Relaxed structures: amorphous SiO2/HfO2 with an oxide layer of 75% Ac and 25% Zr

Each slab has the added oxide between SiO2 below and HfO2 above. Learned potentials melted, quenched and relaxed it. DFT then relaxed only its middle, for up to 12 steps.

A slab (Ac6Hf24O109Si24Zr2), relaxed in r2SCAN:
165
Lattice="10.5 0 0 0 10.5 0 0 0 30" pbc="T T F"
O 4.267 8.167 5.342
O 5.078 5.465 5.396
O 4.216 2.88 5.471
O 3.462 0.288 5.585
O 9.48 2.924 5.782
O 6.843 3.628 5.835
O 1.594 2.156 5.865
Si 5.203 6.975 6.021
O 1.657 8.867 5.981
Si 3.172 1.799 6.142
Si 5.261 3.991 6.096
O 6.788 7.422 6.124
Si 3.259 9.254 6.093
O 10.28 0.239 6.218
O 8.656 5.58 6.305
Si 0.085 1.847 6.414
Si 8.335 3.964 6.409
O 9.494 8.159 6.354
Si 0.212 9.227 6.705
Si 8.275 7.118 6.786
O 4.516 6.729 7.461
O 4.916 3.97 7.708
O 3.715 9.208 7.663
O 3.427 1.845 7.753
O 0.013 2.103 8.015
O 8.313 3.641 7.99
O 0.502 9.185 8.323
O 8.092 7.309 8.406
Si 3.869 7.798 8.461
Si 4.4 2.756 8.681
Si 9.313 2.744 8.883
O 2.362 7.375 8.889
O 5.733 1.923 9.076
Si 1.109 8.202 9.434
O 8.319 1.647 9.577
O 4.792 7.703 9.745
O 10.439 7.08 9.765
Si 8.854 7.459 9.826
O 3.76 3.439 9.963
O 9.959 3.598 10.155
Ac 5.431 5.449 10.208
Si 6.871 2.071 10.26
O 1.544 9.285 10.53
O 8.881 8.858 10.64
O 6.884 3.588 10.746
O 7.891 6.472 10.718
O 6.425 1.035 11.458
Si 9.856 3.76 11.768
Si 1.768 9.346 12.133
Ac 3.264 2.461 12.265
Si 8.067 6.245 12.342
Si 9.196 8.972 12.254
O 0.85 3.954 12.437
O 4.462 4.738 12.37
O 9.058 5.005 12.414
O 2.585 7.94 12.376
O 9.209 2.446 12.453
O 2.51 0.142 12.675
O 0.219 9.228 12.698
O 8.238 10.117 12.764
Si 6.755 0.27 12.868
O 6.573 6.066 12.916
O 8.79 7.543 12.947
O 5.642 9.867 13.49
Si 5.163 5.496 13.579
Si 2.691 7.254 13.83
O 1.509 6.12 13.916
O 7.265 1.463 13.967
O 4.747 2.007 14.024
Si 8.747 2.214 13.985
Si 1.205 4.508 13.997
O 4.219 6.717 14.115
O 2.563 3.71 14.294
O 9.861 1.363 14.729
O 8.181 3.522 14.801
O 2.338 8.385 14.897
O 5.565 4.711 14.953
O 0.146 4.192 15.145
Hf 6.082 2.765 15.213
Ac 3.985 10.258 15.243
O 1.665 0.824 15.993
Si 0.065 0.916 16.158
Ac 0.489 7.566 16.285
O 7.922 7.69 16.331
O 9.792 10.043 16.574
O 4.881 2.016 16.664
Ac 2.498 3.226 16.735
Zr 9.114 3.824 16.727
O 2.23 5.873 16.841
O 7.4 2.502 16.926
Ac 5.73 6.558 16.968
O 4.319 8.575 17.014
O 10.304 2.239 17.143
O 6.407 10.167 17.06
O 9.872 5.589 17.233
Hf 8.12 9.19 17.534
Hf 6.296 1.37 18.089
O 4.126 4.589 18.242
O 7.501 4.91 18.169
O 9.768 8.108 18.532
O 1.946 8.04 18.612
O 3.395 0.57 18.747
Hf 2.544 6.063 18.764
O 8.047 0.486 18.857
O 1.737 4.04 18.904
Hf 8.984 6.244 18.931
O 7.237 7.614 18.867
Zr 3.869 9.058 18.892
O 4.411 7.017 19.164
O 0.524 10.356 19.402
O 5.889 2.749 19.594
O 9.425 4.2 19.555
O 0.454 6.294 19.982
Hf 4.265 3.977 20.11
Hf 7.418 4.028 20.209
Hf 0.583 8.4 20.181
O 5.388 9.148 20.207
Hf 9.37 0.711 20.304
Hf 2.103 0.803 20.261
O 0.453 2.108 20.55
Hf 0.699 4.125 20.516
O 5.713 5.261 20.549
Hf 6.09 7.318 20.469
O 2.906 5.418 20.782
O 8.087 5.983 20.815
O 2.531 9.353 20.772
O 8.255 2.318 20.91
O 3.147 2.438 20.87
O 9.282 9.292 20.929
O 1.657 0.572 22.465
O 6.907 0.569 22.466
O 1.657 4.07 22.467
O 6.905 4.071 22.467
O 1.657 7.571 22.465
O 6.907 7.567 22.465
O 4.185 0.571 22.666
O 9.437 0.568 22.665
O 4.185 4.074 22.665
O 9.435 4.065 22.666
O 4.186 7.572 22.663
O 9.436 7.569 22.663
Hf 3.075 2.322 22.95
Hf 8.325 5.818 22.95
Hf 8.325 9.319 22.95
Hf 8.324 2.317 22.951
Hf 3.074 5.823 22.95
Hf 3.074 9.32 22.95
Hf 0.413 0.567 24.053
Hf 5.66 0.569 24.052
Hf 0.411 4.066 24.053
Hf 5.66 4.071 24.054
Hf 0.41 7.567 24.051
Hf 5.662 7.569 24.052
O 1.708 2.318 24.423
O 6.955 2.319 24.422
O 1.708 5.821 24.424
O 6.959 5.822 24.424
O 1.708 9.319 24.423
O 6.957 9.322 24.422
O 4.514 2.323 24.478
O 9.767 2.316 24.478
O 4.517 5.823 24.477
O 9.768 5.817 24.475
O 4.516 9.319 24.477
O 9.767 9.317 24.477

A slab (Ac6Hf24O109Si24Zr2), relaxed in r2SCAN:
165
Lattice="10.5 0 0 0 10.5 0 0 0 30" pbc="T T F"
O 6.141 0.869 5.353
O 5.346 5.989 5.532
O 4.824 8.987 5.474
O 8.602 1.873 5.64
O 6.362 3.542 5.58
O 3.577 0.885 5.974
Si 7.016 2.098 5.98
Si 4.957 0.007 6.081
O 0.947 1.643 6.114
O 10.083 3.88 6.103
Si 5.143 7.518 6.141
O 1.465 5.712 6.208
O 9.335 6.486 6.164
Si 9.977 2.309 6.449
Si 5.979 4.816 6.51
O 6.708 7.78 6.622
Si 10.425 5.354 6.66
Si 2.174 0.802 6.794
O 1.809 9.721 6.766
Si 7.979 6.825 7.04
O 3.753 7.246 7.005
O 7.331 5.355 7.229
Si 2.366 6.455 7.359
O 6.782 2.084 7.593
O 5.356 10.391 7.679
O 5.014 4.557 7.79
O 1.222 7.476 7.904
O 9.706 1.882 7.996
Si 1.21 9.049 8.114
O 10.347 5.186 8.275
O 2.41 1.189 8.39
O 8.545 7.534 8.359
O 10.334 9.829 8.389
Si 6.513 0.741 8.45
O 2.702 5.34 8.486
O 7.905 10.429 8.469
Si 9.359 0.531 8.83
Si 4.13 4.897 9.107
O 2.082 9.425 9.473
Si 2.396 0.475 9.82
O 4.103 3.37 9.787
O 6.052 1.382 9.872
Si 10.294 5.071 9.874
Si 8.297 7.213 9.928
O 6.709 7.228 10.167
O 8.875 5.734 10.31
O 4.575 5.911 10.259
O 9.373 1.06 10.361
O 10.415 3.542 10.407
O 0.966 5.991 10.5
O 3.76 0.731 10.618
Si 4.739 2.074 10.57
O 1.387 1.292 10.798
O 8.988 8.34 10.853
Si 10.468 2.056 11.05
Si 5.716 6.529 11.23
Si 1.398 6.622 11.917
O 2.646 7.607 11.921
O 4.88 2.448 12.115
O 6.48 5.469 12.204
O 5.256 7.609 12.367
Si 9.314 8.328 12.461
O 10.334 2.078 12.645
O 0.126 7.372 12.623
O 1.76 5.28 12.856
O 9.598 9.825 12.967
O 8.086 7.759 13.345
Ac 2.791 1.389 13.53
Zr 3.591 8.398 13.548
Ac 6.266 3.45 13.811
Hf 9.079 0.998 13.885
O 2.043 9.628 13.857
O 4.561 10.181 13.94
Zr 6.48 6.728 13.965
O 7.125 0.928 14.094
O 4.844 5.346 14.399
Si 1.496 5.58 14.421
O 10.397 5.426 14.598
O 8.901 3.036 14.737
O 2.279 7.01 14.703
O 4.55 2.131 15.022
O 7.773 5.357 14.953
O 5.097 7.723 15.066
Si 9.168 4.572 15.262
Hf 5.627 0.56 15.408
O 9.63 0.342 15.611
O 2.202 4.746 15.653
Ac 0.926 9.131 15.941
O 2.1 1.042 15.96
Hf 3.978 6.222 16.033
O 6.638 2.134 16.585
O 3.196 8.274 16.741
O 9.685 4.366 16.802
O 5.376 5.12 16.928
O 5.282 9.969 17.118
O 0.317 6.909 17.244
Ac 9.112 1.875 17.37
Hf 1.13 5.056 17.534
Hf 5.629 3.415 17.735
Hf 2.211 1.394 17.82
Si 4.077 9.112 17.811
O 2.989 5.818 18.002
O 0.553 0.359 18.169
O 3.938 2.481 18.374
O 0.995 3.06 18.375
O 7.688 6.517 18.631
O 3.073 10.159 18.596
O 7.271 3.562 18.883
Hf 9.614 6.908 18.917
O 4.69 8.045 18.894
O 7.668 0.71 19.144
O 9.548 8.803 19.304
O 0.383 5.378 19.377
O 5.136 4.525 19.788
Hf 3.803 6.307 19.843
Ac 7.029 8.936 19.897
Hf 7.332 5.391 20.232
Ac 1.062 9.761 20.323
Hf 7.684 2.243 20.366
Hf 3.886 2.984 20.398
Hf 0.523 3.587 20.412
O 8.97 4.055 20.506
O 2.513 4.435 20.487
O 2.163 1.79 20.717
O 2.371 7.261 20.741
O 9.582 1.643 20.841
O 5.841 6.749 20.826
O 8.878 6.711 20.837
O 5.701 1.889 20.854
O 0.506 3.071 22.466
O 3.999 3.074 22.464
O 7.507 3.071 22.463
O 0.505 8.32 22.461
O 4 8.323 22.461
O 7.507 8.321 22.459
O 0.509 0.544 22.656
O 4.008 0.548 22.655
O 7.509 0.546 22.657
O 0.51 5.793 22.657
O 4.007 5.797 22.656
O 7.509 5.795 22.651
Hf 2.257 1.665 22.949
Hf 5.759 1.663 22.947
Hf 9.26 1.662 22.949
Hf 2.258 6.914 22.947
Hf 5.76 6.912 22.942
Hf 9.26 6.912 22.944
Hf 4.008 4.33 24.047
Hf 7.51 4.329 24.044
Hf 0.508 9.576 24.046
Hf 4.007 9.579 24.045
Hf 7.509 9.575 24.044
Hf 0.509 4.327 24.05
O 2.257 3.038 24.421
O 5.757 3.038 24.415
O 9.259 3.035 24.419
O 2.256 8.287 24.417
O 5.758 8.287 24.41
O 9.257 8.284 24.413
O 2.259 0.229 24.475
O 5.758 0.227 24.474
O 9.259 0.225 24.476
O 2.26 5.48 24.477
O 5.761 5.478 24.471
O 9.257 5.478 24.473

A slab (Ac6Hf24O109Si24Zr2), relaxed in r2SCAN:
165
Lattice="10.5 0 0 0 10.5 0 0 0 30" pbc="T T F"
O 1.266 4.502 5.3
O 0.423 7.21 5.409
O 9.204 5.132 5.477
O 2.024 1.841 5.626
O 6.231 4.824 5.665
O 7.524 7.031 5.734
O 1.295 9.807 5.693
O 9.134 9.117 5.848
O 6.347 9.361 5.815
Si 0.225 5.643 5.865
O 3.734 3.728 6.009
Si 2.143 3.384 6.129
Si 7.704 5.474 6.072
Si 0.193 8.676 6.133
O 3.873 10.435 6.217
Si 7.675 8.526 6.295
Si 2.305 0.413 6.359
Si 4.957 4.532 6.694
Si 5.14 9.681 6.89
O 4.251 5.845 7.332
O 0.579 5.734 7.459
O 7.866 5.01 7.62
O 4.654 8.32 7.63
O 1.551 3.405 7.671
O 0.396 8.59 7.725
O 2.048 0.667 7.943
O 5.615 3.677 7.91
O 7.579 8.41 7.921
O 5.914 10.472 8.092
O 7.849 2.363 8.36
Si 7.139 3.821 8.44
Si 4.088 7.032 8.419
Si 1.022 4.642 8.583
O 2.556 7.418 8.77
Si 7.001 9.549 8.915
O 10.269 1.344 9.019
Si 1.189 8.236 9.073
Si 1.238 0.695 9.315
O 8.127 0.011 9.521
Si 8.725 1.496 9.469
O 4.62 6.424 9.768
O 1.286 9.667 9.84
O 7.217 4.46 9.944
O 1.395 4.71 10.049
O 6.245 8.715 10.058
O 0.411 7.319 10.153
O 2.043 1.645 10.307
O 8.681 2.215 10.912
Si 7.62 5.351 11.27
O 9.052 6.093 11.276
Ac 3.555 5.088 11.446
Si 6.21 8.055 11.543
O 6.415 6.391 11.596
Si 10.42 6.915 11.659
Si 2.397 1.54 11.895
O 3.219 0.137 12.098
O 4.716 8.363 12.2
O 3.139 2.886 12.28
Si 8.084 2.652 12.357
O 7.691 4.22 12.432
O 1.061 5.901 12.381
O 7.368 8.682 12.393
O 0.965 1.322 12.637
O 6.721 1.823 12.611
O 10.353 8.084 12.733
Si 4.003 9.585 13.056
O 9.205 2.43 13.517
O 5.227 10.497 13.7
O 3.209 5.677 13.787
Si 10.459 1.396 13.884
Si 5.843 1.521 13.958
Si 1.562 5.75 13.956
O 9.758 10.457 14.118
O 3.066 8.895 14.186
O 4.864 2.606 14.51
Ac 7.473 9.25 14.601
Zr 0.406 8.813 14.651
O 0.845 4.612 14.802
O 1.463 7.068 14.914
O 6.949 1.192 15.122
O 0.649 1.879 15.238
Hf 3.861 7.112 15.466
O 5.802 7.223 15.481
O 9.407 8.044 15.63
Ac 2.881 3.21 15.746
Ac 9.211 3.153 16.349
O 1.145 9.455 16.44
O 3.95 0.51 16.462
O 3.109 5.642 16.505
Zr 5.875 1.028 16.978
O 8.971 5.374 17.028
O 6.719 9.74 17.027
Ac 0.749 6.15 17.183
O 3.7 8.235 17.248
Ac 7.434 7.217 17.455
Hf 2.645 10.008 17.472
O 7.168 2.524 17.565
O 4.399 2.746 17.627
O 0.912 3.63 17.595
O 2.222 1.197 18.915
O 9.359 2.25 18.979
O 5.644 6.46 19.003
O 5.777 1.032 19.176
O 2.225 6.503 19.2
Hf 3.922 7.613 19.24
Hf 0.747 2.678 19.361
O 9.302 7.156 19.414
O 2.681 9.251 19.372
Hf 4.092 2.416 19.48
Hf 7.445 2.525 19.554
O 7.779 4.476 20.026
O 2.652 3.676 20.06
O 5.507 3.599 20.24
O 0.275 4.394 20.336
O 7.708 9.475 20.369
O 4.912 8.805 20.475
Hf 5.939 5.472 20.701
Hf 9.257 5.588 20.718
O 0.392 9.524 20.692
Hf 2.063 0.087 20.797
Hf 2.072 5.415 20.8
Hf 5.986 10.369 20.831
Hf 9.296 8.574 20.923
O 4.01 6.284 21.147
O 3.989 1.072 21.189
O 0.823 1.613 21.203
O 7.344 1.508 21.292
O 0.433 6.73 21.376
O 7.564 6.699 21.35
O 2.267 0.111 22.912
O 5.773 0.108 22.918
O 9.263 0.111 22.916
O 2.272 5.365 22.912
O 5.775 5.357 22.916
O 9.271 5.36 22.913
O 2.272 2.635 23.114
O 5.772 2.632 23.121
O 9.27 2.636 23.116
O 2.27 7.888 23.098
O 5.769 7.881 23.106
O 9.267 7.885 23.102
Hf 0.519 1.521 23.402
Hf 4.02 1.521 23.408
Hf 7.521 1.518 23.409
Hf 0.518 6.77 23.39
Hf 4.018 6.768 23.396
Hf 7.519 6.766 23.396
Hf 2.272 4.107 24.498
Hf 5.774 4.103 24.503
Hf 9.274 4.106 24.5
Hf 5.77 9.349 24.496
Hf 9.268 9.35 24.494
Hf 2.268 9.351 24.491
O 0.515 0.14 24.867
O 4.015 0.139 24.87
O 7.517 0.138 24.876
O 0.523 2.955 24.929
O 4.021 2.955 24.935
O 7.523 2.953 24.937
O 0.521 5.396 24.863
O 4.019 5.394 24.868
O 7.524 5.394 24.871
O 0.52 8.2 24.918
O 4.016 8.199 24.922
O 7.519 8.197 24.923

A slab (Ac6Hf24O109Si24Zr2), relaxed in r2SCAN:
165
Lattice="10.5 0 0 0 10.5 0 0 0 30" pbc="T T F"
O 4.432 2.27 5.276
O 1.666 3.479 5.393
O 6.175 0.134 5.561
O 9.395 3.806 5.62
O 7.003 2.709 5.694
O 8.606 9.774 5.945
Si 5.783 1.675 6.003
Si 3.135 2.977 6.009
O 7.207 5.324 6.236
O 6.801 7.912 6.218
Si 0.353 3.848 6.344
Si 7.929 3.869 6.346
O 0.163 8.031 6.268
Si 7.053 9.508 6.387
O 0.58 0.2 6.501
O 3.737 4.37 6.574
O 2.503 6.864 6.72
Si 10.016 9.482 6.684
O 2.725 1.775 7.014
O 0.433 5.36 6.961
Si 6.63 6.561 7.123
Si 0.928 6.899 7.174
Si 3.577 5.791 7.32
O 5.041 6.431 7.411
Si 1.262 1.297 7.504
O 0.365 2.667 7.491
O 5.627 1.62 7.637
O 8.175 3.65 7.933
O 6.676 9.743 7.96
O 9.646 9.429 8.252
O 7.392 6.573 8.567
Si 6.426 0.661 8.695
O 0.65 7.372 8.729
O 2.892 5.455 8.751
O 1.536 0.612 8.932
O 7.923 1.244 8.958
Si 8.269 2.773 9.266
Si 10.22 8.493 9.445
O 5.618 0.383 10.025
Si 7.97 6.658 10.086
O 8.915 7.961 10.228
O 9.572 2.972 10.253
O 7.261 3.397 10.44
Si 2.965 5.787 10.351
Si 1.56 0.106 10.459
O 8.961 5.445 10.499
O 0.631 9.292 10.503
O 4.346 6.536 10.783
O 3.125 10.332 10.82
O 4.229 2.324 11.003
O 1.801 6.751 10.965
Si 4.455 0.736 11.092
O 2.859 4.385 11.145
Si 8.639 4.019 11.169
O 6.827 6.618 11.201
O 0.974 1.129 11.536
Si 5.452 6.173 11.938
Si 3.971 3.581 11.991
O 5.291 4.538 12.192
O 5.045 0.383 12.513
Si 1.535 6.852 12.557
O 8.564 3.881 12.764
Si 0.694 1.671 13.026
O 0.824 3.268 13.045
O 0.173 6.087 12.988
Ac 7.362 1.165 13.188
O 2.839 6.111 13.262
O 5.435 6.852 13.386
O 1.324 8.238 13.358
O 3.561 3.051 13.463
O 9.793 1.227 13.685
O 6.781 9.412 13.938
Ac 4.368 9.113 14.014
O 1.865 1.095 14.065
Zr 10.105 4.463 14.098
Si 3.084 2.049 14.646
O 6.303 2.597 14.707
Si 2.929 6.035 14.894
O 8.973 6.023 14.915
Zr 10.414 7.47 14.871
O 4.187 1.016 15.184
O 9.4 9.097 15.2
Ac 6.425 5.021 15.303
O 1.429 5.402 15.28
O 3.022 7.572 15.427
O 4.057 5.213 15.659
Hf 7.37 9.084 15.787
O 7.678 0.689 15.863
O 10.212 3.538 15.91
O 2.549 2.8 15.973
Ac 10.08 0.932 16.26
Hf 5.854 1.387 16.357
O 5.536 9.736 16.432
O 6.783 7.301 16.653
O 0.456 7.34 16.773
Hf 1.43 4.064 16.927
O 6.436 3.229 17.233
Ac 3.261 7.744 17.808
O 8.325 9.174 17.752
O 0.764 9.977 17.8
O 0.681 2.582 18.157
Hf 10.17 8.373 18.271
O 2.054 5.266 18.466
O 5.442 1.169 18.552
Hf 7.012 7.83 18.628
O 5.259 6.786 18.837
O 8.455 1.449 18.89
O 8.697 6.806 18.898
Hf 6.574 2.759 19.136
O 1.372 7.749 19.364
O 3.805 9.426 19.545
Hf 9.866 2.791 19.567
O 8.16 3.978 19.648
O 5.21 3.931 19.918
O 6.76 9.398 20.05
O 9.792 9.353 20.108
Ac 1.615 10.33 20.197
Hf 5.014 0.239 20.339
O 0.045 4.498 20.331
Hf 1.479 5.976 20.315
Hf 8.362 0.094 20.465
Hf 5.096 5.724 20.514
Hf 8.76 5.67 20.56
O 6.904 6.552 20.939
O 3.456 1.303 20.986
O 6.757 1.492 20.96
O 10.184 1.47 20.971
O 3.316 6.51 20.97
O 10.29 6.833 21.1
O 1.576 0.224 22.642
O 5.077 0.228 22.642
O 8.584 0.224 22.643
O 1.575 5.474 22.643
O 5.074 5.476 22.641
O 8.584 5.475 22.643
O 1.576 2.752 22.838
O 5.072 2.755 22.835
O 8.573 2.752 22.84
O 1.572 8.002 22.842
O 5.072 8.004 22.838
O 8.569 8.001 22.841
Hf 3.323 1.64 23.125
Hf 6.822 1.642 23.127
Hf 10.324 1.639 23.126
Hf 3.321 6.891 23.127
Hf 6.82 6.891 23.129
Hf 10.321 6.889 23.129
Hf 1.575 4.225 24.227
Hf 5.073 4.226 24.226
Hf 8.576 4.226 24.227
Hf 1.573 9.476 24.228
Hf 5.073 9.477 24.227
Hf 8.573 9.475 24.227
O 3.323 0.271 24.598
O 6.825 0.271 24.597
O 10.325 0.269 24.6
O 10.325 3.079 24.65
O 3.323 5.522 24.6
O 6.824 5.52 24.598
O 10.325 5.52 24.602
O 3.325 3.08 24.652
O 6.821 3.081 24.651
O 3.324 8.331 24.653
O 6.819 8.329 24.655
O 10.32 8.329 24.652

A slab (Ac6Hf24O109Si24Zr2), relaxed in r2SCAN:
165
Lattice="10.5 0 0 0 10.5 0 0 0 30" pbc="T T F"
O 7.487 4.775 5.294
O 4.785 4.361 5.403
O 6.222 2.207 5.566
O 9.976 4.324 5.728
O 2.153 3.563 5.763
O 9.567 6.902 5.759
Si 6.265 3.812 5.852
O 1.538 8.068 5.979
O 0.274 1.742 6.053
Si 8.825 5.439 6.057
O 9.984 9.557 6.148
O 6.051 10.086 6.126
O 8.296 1.01 6.22
Si 0.625 3.317 6.298
Si 3.409 4.463 6.286
O 2.889 5.972 6.308
O 4.306 8.141 6.383
Si 10.488 8.053 6.497
Si 9.77 0.587 6.641
Si 6.728 1.001 6.55
Si 2.859 7.511 6.748
Si 5.507 8.925 7.129
O 6.395 3.799 7.473
O 8.242 5.737 7.543
O 6.797 7.999 7.567
O 3.838 4.085 7.82
O 0.604 3.731 7.852
O 0.049 7.833 8.149
O 9.853 0.628 8.248
O 6.477 1.127 8.178
O 2.609 7.785 8.332
Si 7.15 6.618 8.361
O 4.895 9.647 8.448
Si 5.287 4.387 8.482
O 5.663 5.964 8.549
Si 1.295 8.29 9.104
Si 5.623 0.331 9.293
Si 1.002 3.413 9.466
O 1.226 9.86 9.49
Si 0.047 0.483 9.659
O 2.6 3.285 9.852
O 7.656 6.851 9.85
O 4.454 1.235 9.952
O 0.577 1.929 10.017
O 5.193 3.724 9.959
O 0.238 4.526 10.276
Si 3.982 2.724 10.439
O 6.693 10.286 10.402
O 1.175 7.491 10.514
O 9.437 0.027 10.733
Ac 9.442 6.2 11.187
Si 8.001 10.108 11.369
O 3.719 7.385 11.528
Si 2.193 7.482 11.829
O 8.206 8.644 11.967
O 3.915 2.676 12.063
Ac 5.938 7.495 12.535
O 1.749 8.857 12.64
O 7.876 0.668 12.664
O 1.541 6.244 12.682
O 7.87 5.735 13.024
O 3.387 0.311 13.127
O 5.823 9.723 13.283
Si 4.003 1.77 13.386
Si 6.648 0.456 13.78
Si 2.744 9.487 13.79
O 5.626 1.78 13.887
O 9.907 7.065 13.913
O 0.133 4.527 13.996
Si 0.725 6.037 14.063
O 0.476 1.808 14.294
Ac 9.841 10.088 14.285
Si 8.367 6.466 14.381
O 3.647 8.331 14.465
O 7.305 7.657 14.639
O 3.426 2.394 14.75
Si 10.375 3.17 14.906
O 1.723 9.864 15.016
O 5.361 4.964 15.059
O 7.437 0.415 15.201
O 8.798 2.926 15.266
O 1.472 6.437 15.409
Hf 5.107 3.261 15.714
O 8.604 5.782 15.824
Hf 2.593 8.063 16.291
O 0.572 3.482 16.366
O 9.929 0.551 16.539
Ac 1.888 1.399 16.658
Zr 8.288 1.63 16.666
Ac 6.142 6.639 16.699
O 6.572 3.019 17.145
O 3.73 3.426 17.145
O 3.791 6.941 17.202
O 3.362 9.716 17.287
Ac 10.468 5.67 17.401
O 0.799 8.228 17.406
O 7.142 8.546 17.584
O 8.455 2.034 18.671
O 1.686 0.161 19.049
Zr 3.609 4.132 18.978
O 8.543 4.983 18.957
O 5.57 5.268 18.961
O 1.929 5.377 18.976
O 5.459 0.084 19.16
Hf 7.048 3.526 19.191
Hf 0.314 9.072 19.163
Hf 3.627 9.485 19.221
O 8.914 9.882 19.244
Hf 6.945 9.075 19.368
O 2.524 2.649 19.649
O 5.137 2.859 19.718
O 5.017 8.044 19.715
O 10.273 7.2 19.801
O 2.179 8.194 19.925
O 7.374 7.376 20.445
Hf 8.897 1.027 20.517
Hf 8.851 5.975 20.646
Hf 1.715 6.349 20.639
O 10.434 2.21 20.666
Hf 5.545 6.339 20.654
Hf 5.506 1.226 20.819
Hf 1.634 1.301 20.775
O 7.277 2.254 20.807
O 3.61 0.173 21.046
O 3.637 5.467 20.994
O 7.059 4.911 21.1
O 0.17 10.168 21.103
O 7.08 10.303 21.146
O 0.145 5.145 21.181
O 1.866 3.239 22.722
O 5.368 3.236 22.72
O 8.863 3.238 22.719
O 1.87 8.489 22.726
O 5.363 8.487 22.719
O 8.865 8.487 22.722
O 1.865 0.517 22.918
O 5.364 0.515 22.919
O 8.865 0.514 22.916
O 1.866 5.767 22.916
O 5.366 5.764 22.914
O 8.866 5.766 22.916
Hf 0.115 4.654 23.204
Hf 3.615 4.652 23.202
Hf 7.115 4.652 23.203
Hf 0.115 9.904 23.207
Hf 3.614 9.902 23.207
Hf 7.113 9.903 23.204
Hf 1.865 1.99 24.306
Hf 5.365 1.99 24.307
Hf 8.864 1.99 24.304
Hf 1.867 7.238 24.308
Hf 5.366 7.239 24.304
Hf 8.866 7.239 24.307
O 0.114 0.845 24.731
O 3.613 0.843 24.733
O 7.115 0.844 24.729
O 0.112 3.286 24.677
O 3.616 3.285 24.678
O 7.115 3.287 24.68
O 0.116 6.093 24.73
O 3.617 6.091 24.729
O 7.116 6.093 24.728
O 0.114 8.535 24.682
O 3.619 8.534 24.684
O 7.113 8.536 24.679
